Relaxed structures from a DFT study of these cases:
- the reaction Ir* + HCOOH(g) → Ir(HCOO)* + 0.5 H2(g) at the added Ir atom (originally bonded to 3 Ir) on Ir(111) with an adatom
- the reaction Ir(HCOO)* → Ir(HCOO)(g) at the added Ir atom (originally bonded to 3 Ir) on Ir(111) with an adatom
- the reaction Ir* + HCOOH(g) → Ir(HCOO)(g) + 0.5 H2(g) at the added Ir atom (originally bonded to 3 Ir) on Ir(111) with an adatom
- the etch reaction Ir(s) + HCOOH(g) → Ir(HCOO)(g) + 0.5 H2(g) of bulk Ir (Fm-3m)
- the added Ir atom (originally bonded to 3 Ir) carrying 1 HCOO on Ir(111) with an adatom

They can include metastable forms and reference structures, such as a clean host or a free molecule. Learned potentials proposed many of the starting structures, and made any amorphous part.

A slab (1 C, 1 H, 76 Ir and 2 O atoms), relaxed in r2SCAN+rVV10 with the first 25 atoms held:
80
Lattice="13.5546 0 0 6.7773 11.7386 0 0 0 25" pbc="T T F"
Ir 1.356 0.783 6
Ir 4.066 0.783 6
Ir 6.777 0.783 6
Ir 9.488 0.783 6
Ir 12.199 0.783 6
Ir 2.711 3.13 6
Ir 5.422 3.13 6
Ir 8.133 3.13 6
Ir 10.844 3.13 6
Ir 13.555 3.13 6
Ir 4.066 5.478 6
Ir 6.777 5.478 6
Ir 9.488 5.478 6
Ir 12.199 5.478 6
Ir 14.91 5.478 6
Ir 5.422 7.826 6
Ir 8.133 7.826 6
Ir 10.844 7.826 6
Ir 13.555 7.826 6
Ir 16.265 7.826 6
Ir 6.777 10.173 6
Ir 9.488 10.173 6
Ir 12.199 10.173 6
Ir 14.91 10.173 6
Ir 17.621 10.173 6
Ir 2.715 1.567 8.148
Ir 5.42 1.57 8.14
Ir 8.134 1.573 8.146
Ir 10.845 1.571 8.138
Ir 13.557 1.564 8.145
Ir 4.07 3.91 8.14
Ir 14.901 3.916 8.145
Ir 5.429 6.258 8.147
Ir 16.263 6.259 8.149
Ir 6.783 8.606 8.138
Ir 14.904 8.605 8.145
Ir 10.842 10.947 8.145
Ir 8.133 10.958 8.144
Ir 13.553 10.955 8.149
Ir 18.976 10.956 8.148
Ir 6.801 3.926 8.181
Ir 9.485 3.925 8.182
Ir 12.191 3.922 8.165
Ir 8.142 6.251 8.182
Ir 10.838 6.258 8.167
Ir 13.539 6.26 8.17
Ir 9.491 8.597 8.165
Ir 12.191 8.595 8.171
Ir 17.619 8.607 8.15
Ir 16.263 10.956 8.15
Ir 2.703 0.015 10.301
Ir 5.426 0.013 10.299
Ir 8.131 -0.001 10.298
Ir 13.552 -0.001 10.297
Ir 1.365 2.332 10.301
Ir 4.068 2.349 10.299
Ir 6.763 2.314 10.296
Ir 9.488 2.316 10.301
Ir 12.213 2.335 10.3
Ir 2.724 4.692 10.299
Ir 5.385 4.701 10.296
Ir 13.575 4.681 10.311
Ir 4.065 7.042 10.298
Ir 14.923 7.041 10.307
Ir 6.749 7.059 10.301
Ir 8.128 9.41 10.299
Ir 10.841 9.416 10.311
Ir 13.559 9.404 10.307
Ir 16.273 9.395 10.296
Ir 18.967 9.398 10.295
Ir 17.623 11.727 10.295
Ir 10.864 4.564 10.352
Ir 8.128 4.693 10.404
Ir 9.385 7.127 10.353
Ir 12.319 7.112 10.383
Ir 10.762 6.213 12.121
O 7.947 4.589 12.538
C 8.561 4.944 13.565
O 9.66 5.577 13.684
H 8.092 4.673 14.519

A slab (1 C, 1 H, 76 Ir and 2 O atoms), relaxed in r2SCAN+rVV10 with the first 25 atoms held:
80
Lattice="13.5546 0 0 6.7773 11.7386 0 0 0 25" pbc="T T F"
Ir 1.356 0.783 6
Ir 4.066 0.783 6
Ir 6.777 0.783 6
Ir 9.488 0.783 6
Ir 12.199 0.783 6
Ir 2.711 3.13 6
Ir 5.422 3.13 6
Ir 8.133 3.13 6
Ir 10.844 3.13 6
Ir 13.555 3.13 6
Ir 4.066 5.478 6
Ir 6.777 5.478 6
Ir 9.488 5.478 6
Ir 12.199 5.478 6
Ir 14.91 5.478 6
Ir 5.422 7.826 6
Ir 8.133 7.826 6
Ir 10.844 7.826 6
Ir 13.555 7.826 6
Ir 16.265 7.826 6
Ir 6.777 10.173 6
Ir 9.488 10.173 6
Ir 12.199 10.173 6
Ir 14.91 10.173 6
Ir 17.621 10.173 6
Ir 2.709 1.568 8.148
Ir 5.422 1.567 8.149
Ir 8.133 1.571 8.146
Ir 10.843 1.567 8.149
Ir 13.556 1.568 8.148
Ir 4.075 3.918 8.145
Ir 12.191 3.918 8.146
Ir 14.91 3.91 8.148
Ir 13.553 6.26 8.148
Ir 16.267 6.26 8.149
Ir 12.195 8.604 8.147
Ir 17.625 8.604 8.147
Ir 8.133 10.947 8.145
Ir 10.843 10.955 8.146
Ir 18.977 10.955 8.146
Ir 6.784 3.926 8.167
Ir 9.481 3.926 8.167
Ir 5.436 6.261 8.173
Ir 8.133 6.259 8.153
Ir 10.83 6.261 8.173
Ir 6.779 8.596 8.171
Ir 9.486 8.596 8.172
Ir 14.91 8.608 8.151
Ir 13.556 10.956 8.151
Ir 16.265 10.956 8.151
Ir 2.718 0.015 10.3
Ir 13.547 0.015 10.299
Ir 1.356 2.349 10.301
Ir 4.058 2.335 10.301
Ir 6.769 2.339 10.305
Ir 9.497 2.339 10.305
Ir 12.207 2.335 10.301
Ir 5.398 4.68 10.314
Ir 10.867 4.68 10.314
Ir 13.565 4.695 10.301
Ir 16.256 4.694 10.301
Ir 12.215 7.04 10.306
Ir 14.91 7.042 10.299
Ir 17.605 7.04 10.306
Ir 8.133 9.419 10.31
Ir 10.848 9.405 10.303
Ir 13.56 9.395 10.299
Ir 16.26 9.395 10.3
Ir 18.972 9.405 10.303
Ir 12.2 11.737 10.298
Ir 14.91 11.727 10.299
Ir 17.62 11.737 10.298
Ir 8.134 4.565 10.378
Ir 6.693 7.106 10.363
Ir 9.571 7.105 10.363
Ir 8.134 6.268 12.162
O 8.114 7.59 13.931
O 8.162 5.421 14.082
C 8.14 6.564 14.649
H 8.143 6.626 15.743

A slab (1 C, 1 H, 76 Ir and 2 O atoms), relaxed in r2SCAN+rVV10 with the first 25 atoms held:
80
Lattice="13.5546 0 0 6.7773 11.7386 0 0 0 25" pbc="T T F"
Ir 1.356 0.783 6
Ir 4.066 0.783 6
Ir 6.777 0.783 6
Ir 9.488 0.783 6
Ir 12.199 0.783 6
Ir 2.711 3.13 6
Ir 5.422 3.13 6
Ir 8.133 3.13 6
Ir 10.844 3.13 6
Ir 13.555 3.13 6
Ir 4.066 5.478 6
Ir 6.777 5.478 6
Ir 9.488 5.478 6
Ir 12.199 5.478 6
Ir 14.91 5.478 6
Ir 5.422 7.826 6
Ir 8.133 7.826 6
Ir 10.844 7.826 6
Ir 13.555 7.826 6
Ir 16.265 7.826 6
Ir 6.777 10.173 6
Ir 9.488 10.173 6
Ir 12.199 10.173 6
Ir 14.91 10.173 6
Ir 17.621 10.173 6
Ir 5.428 1.568 8.134
Ir 13.548 1.569 8.133
Ir 4.071 3.912 8.141
Ir 14.906 3.913 8.141
Ir 9.488 8.601 8.126
Ir 14.908 8.608 8.149
Ir 17.623 8.607 8.148
Ir 8.135 10.953 8.145
Ir 10.841 10.952 8.145
Ir 13.555 10.957 8.145
Ir 16.266 10.964 8.146
Ir 18.976 10.958 8.144
Ir 2.711 1.564 8.154
Ir 8.146 1.577 8.183
Ir 10.828 1.577 8.183
Ir 6.792 3.917 8.159
Ir 9.488 3.903 8.172
Ir 12.184 3.917 8.16
Ir 5.428 6.259 8.158
Ir 8.142 6.259 8.166
Ir 10.836 6.259 8.166
Ir 13.547 6.26 8.158
Ir 16.266 6.263 8.151
Ir 6.784 8.603 8.155
Ir 12.192 8.604 8.155
Ir 2.711 0.004 10.3
Ir 1.365 2.341 10.298
Ir 4.057 2.341 10.298
Ir 6.749 2.351 10.3
Ir 12.228 2.351 10.301
Ir 5.422 4.688 10.3
Ir 13.554 4.689 10.299
Ir 16.265 4.701 10.294
Ir 14.917 7.041 10.302
Ir 17.614 7.041 10.302
Ir 6.753 7.067 10.312
Ir 12.223 7.067 10.311
Ir 8.149 9.38 10.299
Ir 10.827 9.381 10.298
Ir 13.557 9.393 10.3
Ir 16.266 9.392 10.301
Ir 18.974 9.393 10.3
Ir 6.775 11.735 10.294
Ir 12.201 11.735 10.294
Ir 14.896 11.71 10.296
Ir 17.635 11.71 10.296
Ir 9.488 2.335 10.4
Ir 8.09 4.703 10.365
Ir 10.886 4.702 10.366
Ir 9.487 7.068 10.419
Ir 9.491 5.305 12.281
O 9.484 2.051 12.523
C 9.484 2.704 13.589
O 9.487 3.962 13.774
H 9.481 2.11 14.511

A slab (1 C, 1 H, 76 Ir and 2 O atoms), relaxed in r2SCAN+rVV10 with the first 25 atoms held:
80
Lattice="13.5546 0 0 6.7773 11.7386 0 0 0 25" pbc="T T F"
Ir 1.356 0.783 6
Ir 4.066 0.783 6
Ir 6.777 0.783 6
Ir 9.488 0.783 6
Ir 12.199 0.783 6
Ir 2.711 3.13 6
Ir 5.422 3.13 6
Ir 8.133 3.13 6
Ir 10.844 3.13 6
Ir 13.555 3.13 6
Ir 4.066 5.478 6
Ir 6.777 5.478 6
Ir 9.488 5.478 6
Ir 12.199 5.478 6
Ir 14.91 5.478 6
Ir 5.422 7.826 6
Ir 8.133 7.826 6
Ir 10.844 7.826 6
Ir 13.555 7.826 6
Ir 16.265 7.826 6
Ir 6.777 10.173 6
Ir 9.488 10.173 6
Ir 12.199 10.173 6
Ir 14.91 10.173 6
Ir 17.621 10.173 6
Ir 2.707 1.566 8.148
Ir 5.422 1.566 8.146
Ir 8.133 1.57 8.147
Ir 10.843 1.566 8.148
Ir 13.556 1.566 8.147
Ir 4.074 3.917 8.144
Ir 12.19 3.918 8.146
Ir 14.907 3.911 8.148
Ir 13.552 6.261 8.148
Ir 16.266 6.261 8.146
Ir 12.193 8.605 8.147
Ir 17.626 8.607 8.147
Ir 8.132 10.947 8.146
Ir 10.842 10.955 8.148
Ir 18.978 10.955 8.149
Ir 6.787 3.921 8.171
Ir 9.481 3.925 8.173
Ir 5.433 6.264 8.171
Ir 8.134 6.262 8.154
Ir 10.829 6.26 8.167
Ir 6.783 8.596 8.173
Ir 9.48 8.595 8.167
Ir 14.91 8.61 8.151
Ir 13.554 10.955 8.151
Ir 16.266 10.957 8.151
Ir 2.718 0.013 10.301
Ir 5.423 0 10.299
Ir 10.846 0.001 10.3
Ir 13.55 0.009 10.303
Ir 1.354 2.347 10.301
Ir 4.057 2.335 10.3
Ir 6.767 2.336 10.303
Ir 9.499 2.335 10.305
Ir 12.205 2.338 10.301
Ir 5.396 4.681 10.309
Ir 10.868 4.682 10.314
Ir 13.57 4.696 10.301
Ir 16.249 4.694 10.3
Ir 12.211 7.04 10.306
Ir 14.91 7.045 10.299
Ir 17.607 7.04 10.303
Ir 8.134 9.419 10.314
Ir 10.846 9.403 10.305
Ir 13.564 9.396 10.299
Ir 16.259 9.394 10.299
Ir 18.971 9.406 10.306
Ir 14.909 11.731 10.299
Ir 8.121 4.592 10.362
Ir 6.681 7.084 10.363
Ir 9.6 7.108 10.38
Ir 8.126 6.255 12.161
O 6.946 5.575 13.908
O 8.829 6.648 14.095
C 7.827 6.074 14.644
H 7.76 6.03 15.736

A molecule (1 C, 1 H, 1 Ir and 2 O atoms), relaxed in r2SCAN+rVV10:
5
pbc="F F F"
Ir -1.643 -0.621 0.526
O -0.565 0.277 -0.875
C 0.478 0.181 -0.153
O 0.275 -0.387 0.967
H 1.454 0.55 -0.465

A molecule (1 C, 1 H, 1 Ir and 2 O atoms, net moment 2 μB), relaxed in r2SCAN+rVV10:
5
pbc="F F F"
Ir 0.919 -0.57 -1.64
O -0.526 0.472 -0.75
C -0.241 0.147 0.458
O 0.72 -0.611 0.681
H -0.871 0.561 1.252
